Relaxed structures from a DFT study of La on Si's site in a stack of amorphous SiO2 between TiN(001) electrodes with 1.7 more O per nm²

They can include metastable forms and reference structures, such as a clean host or a free molecule. Learned potentials proposed many of the starting structures, and made any amorphous part.

A periodic cell (LaN65O92Si43Ti65), relaxed in r2SCAN:
266
Lattice="10.79 0 0 0 10.79 0 -0.142 -1.2255 29.3194" pbc="T T T"
N 4.894 5.161 0.045
N 2.382 6.885 0.045
N 1.543 0.2 0.129
Ti 3.625 0.557 0.107
N 5.728 1.022 0.123
Ti 7.816 1.379 0.139
N 9.922 1.853 0.088
N 3.224 2.69 0.058
Ti 9.568 3.949 0.096
N 0.767 4.344 0.068
Ti 4.425 7.307 0.07
N 6.573 7.698 0.121
N 10.678 8.517 0.143
N 3.995 9.331 0.054
N 8.235 10.173 0.067
Ti 1.184 2.277 0.21
Ti 2.806 4.758 0.169
N 9.019 6.03 0.156
Ti 8.631 8.121 0.227
Ti 10.277 10.601 0.233
N 5.327 3.116 2.126
N 9.445 3.939 2.144
Ti 4.925 5.186 2.141
N 6.966 5.598 2.135
Ti 1.593 0.144 2.222
N 3.652 0.614 2.157
Ti 5.722 1.031 2.176
N 7.792 1.465 2.163
Ti 9.859 1.891 2.206
N 1.172 2.278 2.168
Ti 3.298 2.692 2.177
Ti 0.712 4.398 2.199
N 2.823 4.779 2.154
Ti 9.027 5.987 2.2
N 0.326 6.431 2.16
Ti 2.405 6.9 2.179
N 4.465 7.255 2.155
Ti 6.517 7.659 2.2
N 8.626 8.093 2.207
Ti 10.749 8.476 2.24
N 1.984 8.917 2.175
Ti 4.035 9.327 2.163
N 6.127 9.748 2.167
Ti 8.187 10.181 2.203
N 10.283 10.579 2.206
Ti 7.364 3.532 2.284
Ti 3.649 0.619 4.243
Ti 9.479 3.944 4.242
N 1.576 0.196 4.314
N 5.715 1.031 4.291
Ti 7.801 1.414 4.282
N 9.876 1.864 4.304
Ti 1.159 2.275 4.289
N 3.223 2.688 4.288
Ti 5.279 3.118 4.319
N 7.384 3.536 4.282
N 0.744 4.356 4.304
Ti 2.821 4.771 4.275
N 4.89 5.188 4.278
Ti 6.945 5.62 4.287
N 9.04 6.012 4.314
Ti 0.336 6.429 4.298
N 2.394 6.85 4.3
Ti 4.465 7.258 4.289
N 6.542 7.684 4.313
Ti 8.619 8.106 4.329
N 10.711 8.494 4.321
N 4.055 9.34 4.305
Ti 6.142 9.746 4.334
N 8.208 10.159 4.326
Ti 10.28 10.568 4.3
Ti 1.984 8.915 4.387
Ti 1.598 0.193 6.428
Ti 5.678 1.032 6.397
N 7.789 1.458 6.399
Ti 9.881 1.889 6.398
N 1.144 2.27 6.416
Ti 3.183 2.665 6.386
N 5.303 3.124 6.41
Ti 7.42 3.579 6.363
N 9.448 3.933 6.423
Ti 0.687 4.352 6.422
N 2.808 4.764 6.43
Ti 4.907 5.201 6.414
Ti 9.032 5.975 6.428
Ti 2.399 6.843 6.425
N 4.469 7.266 6.449
Ti 6.541 7.654 6.423
N 8.627 8.076 6.434
Ti 10.707 8.46 6.414
Ti 4.075 9.372 6.445
N 6.139 9.753 6.44
N 10.289 -0.22 6.452
N 3.643 0.629 6.451
N 6.962 5.609 6.462
N 0.326 6.412 6.465
N 1.995 8.911 6.466
Ti 8.212 10.163 6.466
Ti 7.8 1.499 8.351
N 3.223 2.723 8.401
Ti 5.311 3.135 8.377
N 0.703 4.3 8.443
Ti 8.632 8.077 8.426
Ti 10.302 -0.294 8.52
N 1.583 0.182 8.515
N 5.723 1.076 8.532
N 9.826 1.874 8.527
N 7.369 3.532 8.511
Ti 2.843 4.73 8.467
N 9.038 6.006 8.527
N 2.425 6.821 8.532
Ti 4.466 7.249 8.484
N 6.546 7.687 8.488
N 10.705 8.448 8.512
Ti 2.008 8.908 8.483
N 4.059 9.392 8.537
Ti 6.136 9.794 8.522
Ti 1.041 2.239 8.599
N 4.877 5.186 8.558
N 8.239 10.192 8.625
Ti 6.927 5.633 8.721
Ti 0.338 6.394 8.678
Ti 3.652 0.724 8.761
Ti 9.396 3.959 8.871
O 1.089 2.134 10.48
O 0.542 6.009 10.501
O 6.365 9.649 10.535
O 3.619 1.388 10.579
O 6.916 5.871 10.62
O 10.362 10.174 10.644
O 9.294 3.923 10.714
O 2.65 4.093 10.845
O 4.191 7.914 10.922
O 1.812 8.683 10.895
Si 2.511 2.416 11.177
La 8.347 0.093 11.401
Si 1.455 5.101 11.462
Si 5.407 8.867 11.53
Si 0.697 9.625 11.643
O 8.608 7.633 11.814
Si 2.822 7.747 11.832
Si 7.237 6.669 11.945
O 9.491 1.795 12.187
Si 9.84 3.379 12.152
O 2.372 6.256 12.188
O 1.425 -0.008 12.444
O 0.522 4.122 12.356
O 6.169 7.781 12.427
O 4.9 10.037 12.533
O 2.509 2.247 12.824
O 0.052 8.651 12.762
Si 9.491 7.908 13.16
O 7.366 5.755 13.271
O 3.038 8.454 13.278
O 9.113 3.909 13.539
Si 1.996 0.935 13.616
Si 4.027 9.622 13.834
O 9.791 6.502 13.879
Si 8.665 5.321 14.122
O 8.66 8.995 14.09
O 3.22 0.128 14.338
O 0.867 1.167 14.757
O 5.025 9.024 14.938
O 8.355 5.382 15.715
Si 8.752 9.253 15.725
O 10.001 -0.525 16.004
Si 0.442 0.557 16.206
O 7.242 9.701 16.234
O 9.191 7.844 16.363
Si 5.667 9.184 16.407
Si 9.128 6.294 16.815
O 1.856 0.092 16.893
O 10.572 1.687 17.141
O 10.571 5.607 17.058
O 5.721 7.736 17.147
O 4.562 -0.665 17.184
Si 3.044 -0.525 17.823
O 2.412 8.788 18.106
O 1.91 6.105 18.34
O 8.428 6.338 18.264
Si 0.546 5.227 18.444
O 0.598 3.618 18.625
Si 10.567 2.21 18.667
Si 5.618 7.337 18.722
O 6.085 5.79 18.943
Si 2.546 7.449 18.993
O 3.317 0.38 19.156
O 9.015 2.286 19.181
O 4.111 7.264 19.26
O 6.33 8.605 19.488
O 0.558 1.149 19.608
O 6.927 0.539 19.709
O 10.475 5.721 19.737
Si 8.96 6.273 19.796
O 6.671 3.19 19.926
Si 7.712 1.931 20.107
Si 6.488 4.796 20.172
Si 6.392 -0.848 20.438
O 1.854 7.724 20.435
O 8.984 7.737 20.417
O 7.957 5.316 20.638
Si 3.499 0.289 20.78
O 10.166 -0.824 20.901
O 2.485 5.184 20.927
O 4.874 -0.588 21.014
Si 0.527 0.313 20.999
O 2.03 -0.262 21.281
O 5.315 5.035 21.256
Si 9.039 8.946 21.467
O 7.546 9.595 21.546
O 3.7 1.659 21.648
O 8.219 1.718 21.644
Si 2.024 6.632 21.613
Si 3.845 5.181 21.881
O 0.038 1.314 22.172
O 0.715 6.653 22.506
O 3.445 6.674 22.476
Si 9.374 1.671 22.791
O 3.658 4.008 22.938
O 9.521 8.395 22.91
Si 3.697 2.409 23.099
O 9.146 5.827 23.169
O 9.517 3.169 23.371
Si 10.221 7.016 23.408
O 7.104 4.09 23.71
O 5.153 2.16 23.823
O 2.339 2.086 23.939
Si 8.683 4.457 23.886
O 9.052 0.568 23.965
Si 6.127 3.159 24.647
O -0.019 7.199 24.918
O 3.882 0.134 25.12
O 1.787 9.21 25.051
Si 1.445 2.183 25.29
Si 9.704 0.221 25.44
O 0.32 1.035 25.432
O 9.073 4.718 25.425
O 0.677 3.578 25.526
O 5.138 4.155 25.467
O 4.143 8.24 25.533
O 6.287 6.591 25.586
O 7.133 2.417 25.671
Si 3.225 9.535 25.688
Si 0.559 8.426 25.815
O 10.105 9.492 25.851
Si 10.218 4.155 26.404
Si 5.789 5.261 26.433
Si 5.29 7.572 26.436
O 2.493 1.966 26.523
O 8.625 0.621 26.598
Si 3.739 0.924 26.58
Si 7.965 2.079 27.02
O 3.232 -0.561 27.245
O 9.396 2.951 27.212
O 4.635 6.196 27.237
O 1.21 7.973 27.219
O 4.988 1.585 27.269
O 6.875 4.618 27.383
O -0.012 5.22 27.427
O 5.99 8.6 27.399
N 7.378 2.113 28.656
Ti 1.706 7.723 29.049
Ti 5.096 1.847 29.188
Ti 6.83 4.497 29.281
Ti 0.185 5.242 29.29
Ti 6.051 8.536 29.299

A periodic cell (LaN65O92Si43Ti65), relaxed in r2SCAN:
266
Lattice="10.79 0 0 0 10.79 0 -0.142 -1.2255 29.3194" pbc="T T T"
N 9.92 1.835 0.045
N 3.226 2.67 0.027
N 0.766 4.322 0.034
N 4.888 5.138 0.011
N 2.388 6.86 0.01
Ti 4.413 7.287 0.029
N 3.991 9.308 0.019
N 8.236 10.15 0.03
N 1.542 0.183 0.094
Ti 3.62 0.541 0.068
N 5.729 1.006 0.087
Ti 7.823 1.367 0.095
Ti 9.567 3.929 0.058
Ti 2.807 4.734 0.131
N 9.022 6.012 0.118
N 6.575 7.68 0.088
N 10.676 8.495 0.111
Ti 1.175 2.257 0.172
Ti 8.634 8.094 0.181
Ti 10.278 10.577 0.191
N 3.649 0.59 2.115
Ti 5.717 1.016 2.133
N 7.791 1.44 2.119
N 1.169 2.256 2.138
Ti 3.292 2.668 2.14
N 5.325 3.092 2.09
N 9.446 3.917 2.135
N 2.821 4.753 2.117
Ti 4.92 5.158 2.105
N 6.965 5.571 2.092
N 0.326 6.406 2.125
Ti 2.403 6.873 2.146
N 4.465 7.23 2.116
N 1.984 8.893 2.134
Ti 4.034 9.306 2.127
N 6.124 9.725 2.119
Ti 1.587 0.124 2.184
Ti 9.857 1.872 2.154
Ti 7.368 3.509 2.238
Ti 0.71 4.365 2.163
Ti 9.031 5.959 2.158
Ti 6.514 7.626 2.159
N 8.625 8.068 2.16
Ti 10.751 8.454 2.197
Ti 8.188 10.158 2.173
N 10.282 10.557 2.164
Ti 3.647 0.594 4.197
N 5.711 1.003 4.245
Ti 7.799 1.401 4.241
N 3.22 2.663 4.249
N 7.376 3.509 4.244
Ti 2.816 4.745 4.239
N 4.889 5.161 4.244
Ti 6.943 5.593 4.216
Ti 0.335 6.402 4.244
N 1.571 0.17 4.273
N 9.871 1.833 4.267
Ti 1.148 2.251 4.256
Ti 5.28 3.093 4.29
Ti 9.473 3.914 4.265
N 0.744 4.33 4.267
N 9.037 5.987 4.274
N 2.392 6.823 4.267
Ti 4.465 7.23 4.257
N 6.54 7.654 4.27
Ti 8.617 8.062 4.295
N 10.709 8.464 4.277
Ti 1.986 8.886 4.348
N 4.053 9.312 4.263
Ti 6.134 9.712 4.267
N 8.205 10.129 4.269
Ti 10.278 10.546 4.252
Ti 5.665 0.997 6.345
N 7.779 1.423 6.342
Ti 3.187 2.635 6.35
Ti 7.382 3.555 6.344
N 10.287 -0.26 6.398
Ti 1.603 0.161 6.377
N 3.64 0.598 6.403
Ti 9.879 1.821 6.398
N 1.139 2.242 6.375
N 5.292 3.092 6.37
N 9.445 3.903 6.406
Ti 0.717 4.344 6.378
N 2.812 4.739 6.394
Ti 4.901 5.171 6.383
N 6.957 5.575 6.408
Ti 9.021 5.97 6.392
N 0.322 6.388 6.424
Ti 2.397 6.82 6.391
N 4.463 7.238 6.42
Ti 6.534 7.609 6.385
N 8.621 8.049 6.387
Ti 10.709 8.438 6.379
N 1.994 8.882 6.426
Ti 4.07 9.341 6.398
N 6.131 9.714 6.399
Ti 8.199 10.113 6.357
Ti 7.757 1.404 8.28
Ti 5.312 3.11 8.342
N 3.207 2.691 8.365
N 0.716 4.281 8.409
Ti 2.8 4.694 8.437
Ti 8.62 8.03 8.385
N 8.229 10.144 8.433
Ti 10.29 -0.349 8.481
N 1.58 0.158 8.458
N 5.713 1.033 8.477
N 9.803 1.803 8.544
Ti 1.057 2.195 8.51
N 7.354 3.496 8.496
Ti 9.418 3.958 8.457
N 4.885 5.16 8.525
N 9.027 5.978 8.5
N 2.42 6.796 8.5
Ti 4.481 7.228 8.466
N 6.545 7.628 8.452
N 10.7 8.408 8.483
Ti 2.004 8.887 8.453
N 4.062 9.376 8.475
Ti 6.137 9.761 8.548
Ti 3.639 0.688 8.749
Ti 0.351 6.379 8.699
Ti 6.928 5.595 8.799
O 6.464 9.63 10.427
O 3.507 1.34 10.535
O 0.979 2.095 10.477
O 0.566 5.989 10.496
O 6.945 5.782 10.646
O 10.417 10.209 10.575
O 2.577 4.049 10.809
O 4.311 8.037 10.831
O 1.87 8.742 10.827
La 9.344 1.468 11.13
Si 2.421 2.386 11.159
O 9.35 3.764 11.312
Si 1.566 5.207 11.487
Si 5.579 8.902 11.51
Si 0.69 9.6 11.608
Si 2.957 7.862 11.732
O 8.657 7.485 11.855
O 2.613 6.332 11.989
Si 7.288 6.582 11.99
O 6.213 7.717 12.392
O 1.363 -0.042 12.486
O 5.063 10.048 12.53
Si 10.149 3.667 12.735
O 0.747 4.529 12.69
O 0.074 8.563 12.674
O 2.466 2.242 12.785
O 10.327 2.073 12.92
Si 9.473 7.967 13.179
O 3.123 8.521 13.195
O 7.39 5.644 13.307
Si 1.987 0.932 13.616
Si 4.122 9.666 13.789
O 9.33 4.089 14.08
O 9.721 6.65 14.071
O 8.698 9.066 14.115
O 3.286 0.165 14.253
Si 8.613 5.484 14.355
O 1.006 1.199 14.858
O 5.034 9.041 14.955
Si 8.768 9.353 15.734
O 8.135 5.669 15.891
O 10.008 -0.416 16.004
O 7.244 9.775 16.238
Si 0.478 0.605 16.257
Si 5.686 9.23 16.417
O 9.23 8.01 16.494
O 1.859 0.101 16.97
Si 9.045 6.483 16.961
O 4.578 -0.627 17.201
O 10.607 1.742 17.182
O 10.422 5.653 17.16
O 5.757 7.792 17.187
Si 3.065 -0.527 17.848
O 2.453 8.774 18.095
O 1.837 6.123 18.36
O 8.385 6.582 18.423
Si 0.464 5.265 18.506
Si 10.545 2.231 18.71
O 0.534 3.661 18.703
Si 5.625 7.334 18.741
O 6.085 5.772 18.931
Si 2.543 7.442 18.99
O 3.322 0.356 19.199
O 8.983 2.264 19.202
O 4.103 7.206 19.244
O 6.3 8.579 19.585
O 0.535 1.165 19.652
O 6.895 0.525 19.764
O 10.428 5.761 19.821
O 6.648 3.184 19.95
Si 8.924 6.331 19.926
Si 7.684 1.922 20.134
Si 6.456 4.792 20.177
O 1.868 7.76 20.435
Si 6.361 -0.856 20.509
O 7.91 5.318 20.686
O 8.974 7.736 20.651
Si 3.482 0.286 20.817
O 10.13 -0.782 21.003
Si 0.511 0.342 21.048
O 2.426 5.215 20.959
O 4.846 -0.592 21.09
O 5.262 5.034 21.239
O 2.008 -0.244 21.331
O 3.681 1.683 21.644
Si 2.003 6.683 21.627
Si 9.007 9.007 21.61
O 7.504 9.631 21.643
O 8.204 1.73 21.672
Si 3.804 5.2 21.886
O 0.04 1.367 22.21
O 3.428 6.698 22.486
O 0.697 6.766 22.523
Si 9.364 1.699 22.81
O 3.629 4.029 22.95
Si 3.681 2.429 23.089
O 9.495 8.477 23.064
O 9.142 5.869 23.177
O 9.493 3.2 23.384
Si 10.204 7.064 23.449
O 7.085 4.128 23.708
O 5.144 2.174 23.801
O 2.332 2.085 23.937
Si 8.665 4.496 23.882
O 9.055 0.585 23.981
Si 6.118 3.17 24.624
O -0.025 7.184 24.963
O 1.776 9.206 25.039
O 3.873 0.132 25.09
Si 1.439 2.184 25.284
O 9.057 4.744 25.425
Si 9.703 0.219 25.451
O 0.321 1.031 25.456
O 0.664 3.576 25.507
O 5.122 4.147 25.459
O 4.141 8.237 25.503
O 7.127 2.418 25.642
O 6.283 6.582 25.562
Si 3.221 9.531 25.658
Si 0.561 8.425 25.826
O 10.111 9.496 25.889
Si 10.208 4.16 26.381
Si 5.785 5.255 26.412
Si 5.285 7.567 26.404
Si 3.736 0.921 26.549
O 2.497 1.973 26.513
O 8.606 0.617 26.597
Si 7.95 2.083 26.994
O 3.233 -0.565 27.216
O 4.993 1.572 27.236
O 9.384 2.95 27.187
O 4.632 6.193 27.212
O 1.237 7.965 27.216
O 6.871 4.606 27.358
O -0.006 5.213 27.408
O 5.987 8.592 27.369
N 7.368 2.112 28.637
Ti 1.72 7.702 29.033
Ti 5.098 1.826 29.146
Ti 6.832 4.469 29.257
Ti 0.184 5.218 29.267
Ti 6.055 8.511 29.267

A periodic cell (LaN65O92Si43Ti65), relaxed in r2SCAN:
266
Lattice="10.79 0 0 0 10.79 0 -0.142 -1.2255 29.3194" pbc="T T T"
Ti 6.163 9.747 0.004
N 1.508 0.188 0.147
Ti 3.596 0.552 0.131
N 5.699 1.018 0.148
N 9.894 1.843 0.118
N 3.195 2.686 0.081
Ti 9.534 3.943 0.111
N 0.736 4.336 0.094
N 4.867 5.15 0.072
N 2.353 6.878 0.071
Ti 4.398 7.303 0.09
N 6.543 7.691 0.147
N 3.967 9.322 0.073
N 8.204 10.166 0.109
Ti 7.78 1.38 0.168
Ti 1.147 2.271 0.238
Ti 2.779 4.747 0.195
N 8.992 6.022 0.181
N 10.65 8.512 0.162
Ti 8.6 8.109 0.256
Ti 10.252 10.592 0.263
Ti 1.56 0.132 2.247
N 3.619 0.606 2.177
Ti 5.687 1.026 2.2
N 7.757 1.458 2.174
Ti 9.825 1.886 2.241
N 1.138 2.27 2.195
Ti 3.266 2.683 2.207
N 5.293 3.108 2.157
N 9.411 3.93 2.172
Ti 0.678 4.393 2.225
N 2.789 4.77 2.181
Ti 4.894 5.175 2.168
N 6.933 5.59 2.168
Ti 8.994 5.971 2.233
N 0.292 6.424 2.189
Ti 2.373 6.897 2.206
N 4.433 7.245 2.178
Ti 6.483 7.644 2.223
N 8.592 8.085 2.234
N 1.952 8.909 2.203
Ti 3.998 9.32 2.187
N 6.094 9.741 2.193
Ti 8.15 10.178 2.249
N 10.247 10.571 2.236
Ti 7.329 3.528 2.321
Ti 10.719 8.466 2.264
N 1.536 0.189 4.344
Ti 3.609 0.612 4.255
N 5.679 1.024 4.319
Ti 7.757 1.416 4.277
N 9.83 1.856 4.346
Ti 1.124 2.266 4.317
N 3.185 2.681 4.312
N 7.347 3.521 4.323
Ti 9.439 3.934 4.287
N 0.706 4.348 4.332
Ti 2.784 4.761 4.309
N 4.855 5.181 4.31
Ti 6.91 5.614 4.312
N 9.004 6.003 4.343
Ti 0.297 6.424 4.327
N 2.357 6.843 4.327
Ti 4.434 7.249 4.315
N 6.505 7.673 4.345
N 4.015 9.33 4.329
Ti 10.241 10.561 4.34
Ti 5.242 3.109 4.368
Ti 8.582 8.088 4.37
N 10.672 8.487 4.352
Ti 1.943 8.913 4.416
Ti 6.101 9.733 4.371
N 8.169 10.155 4.357
Ti 5.677 1.021 6.438
Ti 9.801 1.868 6.448
N 1.092 2.26 6.447
Ti 3.158 2.65 6.407
N 5.268 3.115 6.449
Ti 7.384 3.52 6.431
Ti 0.647 4.341 6.45
Ti 4.881 5.199 6.448
N 10.24 -0.225 6.502
Ti 1.541 0.186 6.46
N 3.604 0.622 6.462
N 7.742 1.445 6.458
N 9.408 3.92 6.467
N 2.772 4.756 6.456
N 6.925 5.593 6.491
Ti 8.987 5.961 6.455
N 0.284 6.407 6.489
Ti 2.366 6.841 6.452
N 4.431 7.257 6.485
Ti 6.493 7.66 6.47
N 8.581 8.079 6.475
Ti 10.662 8.463 6.454
N 1.949 8.908 6.491
Ti 4.028 9.37 6.475
N 6.094 9.74 6.457
Ti 8.151 10.197 6.475
N 3.169 2.714 8.418
Ti 5.272 3.133 8.413
N 1.55 0.186 8.544
N 5.644 1.05 8.511
N 9.79 1.844 8.544
N 7.331 3.542 8.532
N 0.67 4.301 8.467
Ti 2.792 4.722 8.495
N 2.387 6.815 8.546
N 6.505 7.671 8.546
Ti 8.601 8.063 8.458
N 10.657 8.446 8.549
Ti 1.967 8.918 8.514
N 3.988 9.388 8.533
Ti 10.214 -0.282 8.606
Ti 1.025 2.225 8.631
N 4.846 5.179 8.6
N 9.01 5.995 8.554
Ti 4.422 7.219 8.551
Ti 6.071 9.764 8.551
N 8.169 10.145 8.627
Ti 0.295 6.396 8.706
Ti 3.615 0.735 8.827
Ti 7.719 1.464 8.821
Ti 6.911 5.626 8.786
Ti 9.383 3.937 8.897
O 1.088 2.197 10.495
O 0.543 6.066 10.521
O 3.607 1.446 10.586
O 7.527 1.497 10.58
O 9.407 3.88 10.727
O 7.024 5.863 10.66
O 10.375 10.218 10.708
O 2.636 4.167 10.825
O 4.289 7.831 10.816
O 1.904 8.734 10.844
Si 5.509 9.076 11.019
Si 2.511 2.498 11.178
Si 1.484 5.203 11.493
Si 0.786 9.669 11.616
O 8.877 7.586 11.747
Si 2.958 7.796 11.764
Si 7.382 6.848 11.853
La 8.521 0.271 12
O 6.493 8.178 11.977
Si 9.922 3.49 12.227
O 2.427 6.343 12.179
O 5.028 10.139 12.223
O 1.556 0.04 12.378
O 9.844 1.914 12.518
O 0.566 4.283 12.452
O 2.546 2.346 12.812
O 0.229 8.691 12.793
Si 9.664 7.924 13.131
O 3.253 8.533 13.172
O 7.353 6.131 13.315
O 8.971 4.097 13.431
Si 2.132 0.971 13.557
Si 4.268 9.73 13.6
O 9.879 6.548 13.927
O 8.793 9.023 14.044
Si 8.62 5.494 14.102
O 3.439 0.209 14.172
O 1.026 1.156 14.722
O 5.284 9.187 14.74
O 8.328 5.483 15.698
Si 8.876 9.273 15.689
O 10.117 -0.495 15.945
Si 0.565 0.575 16.161
O 7.373 9.734 16.194
O 9.323 7.88 16.345
Si 5.781 9.228 16.278
Si 9.175 6.334 16.791
O 1.968 0.113 16.851
O 10.577 5.565 17.027
O 5.8 7.772 17.024
O 4.642 -0.668 17.067
O 10.678 1.704 17.086
Si 3.147 -0.532 17.759
O 2.49 8.791 18.033
O 8.484 6.423 18.24
O 1.934 6.115 18.276
Si 0.582 5.221 18.406
Si 10.636 2.206 18.618
O 0.663 3.616 18.606
Si 5.686 7.348 18.6
O 6.15 5.794 18.829
Si 2.608 7.448 18.915
O 3.42 0.355 19.107
O 9.076 2.271 19.11
O 4.176 7.243 19.137
O 6.38 8.609 19.404
O 0.614 1.137 19.562
O 6.98 0.539 19.657
O 10.512 5.714 19.701
O 6.737 3.198 19.839
Si 9.009 6.293 19.767
Si 7.77 1.934 20.04
Si 6.529 4.806 20.073
O 1.933 7.731 20.366
O 9.063 7.739 20.416
Si 6.447 9.935 20.376
O 7.982 5.338 20.58
Si 3.565 0.276 20.738
O 10.219 -0.816 20.898
O 2.505 5.186 20.874
O 4.937 -0.601 20.977
Si 0.584 0.319 20.963
O 5.336 5.03 21.137
O 2.087 -0.263 21.23
Si 9.089 8.955 21.455
O 7.59 9.592 21.493
O 3.751 1.64 21.625
O 8.279 1.736 21.579
Si 2.071 6.646 21.554
Si 3.884 5.177 21.802
O 0.095 1.336 22.126
O 3.499 6.671 22.404
O 0.764 6.703 22.454
Si 9.421 1.677 22.739
O 3.72 4.008 22.867
O 9.547 8.398 22.904
Si 3.738 2.413 23.065
O 9.209 5.813 23.143
O 9.55 3.163 23.351
Si 10.268 7.019 23.376
O 7.138 4.093 23.694
O 5.183 2.165 23.809
O 9.088 0.563 23.9
O 2.38 2.121 23.922
Si 8.72 4.454 23.868
Si 6.154 3.169 24.63
O 0.023 7.186 24.89
O 1.81 9.202 25.049
O 3.897 0.134 25.128
Si 1.467 2.194 25.265
Si 9.732 0.221 25.382
O 0.348 1.035 25.371
O 5.162 4.166 25.447
O 9.09 4.711 25.413
O 0.689 3.58 25.53
O 4.159 8.239 25.542
O 6.306 6.594 25.618
O 7.141 2.42 25.666
Si 3.24 9.534 25.694
Si 0.572 8.421 25.795
O 10.122 9.489 25.796
Si 10.225 4.15 26.407
Si 5.793 5.257 26.443
O 8.661 0.625 26.543
O 2.494 1.967 26.513
Si 5.293 7.566 26.456
Si 3.735 0.923 26.585
Si 7.982 2.06 27.004
O 9.399 2.949 27.218
O 4.63 6.188 27.244
O 1.19 7.971 27.218
O 3.226 -0.562 27.251
O 4.974 1.587 27.289
O 6.859 4.606 27.41
O -0.023 5.211 27.445
O 5.976 8.598 27.428
N 7.381 2.076 28.635
Ti 1.67 7.72 29.046
Ti 5.069 1.841 29.198
Ti 6.803 4.484 29.308
Ti 0.155 5.23 29.312
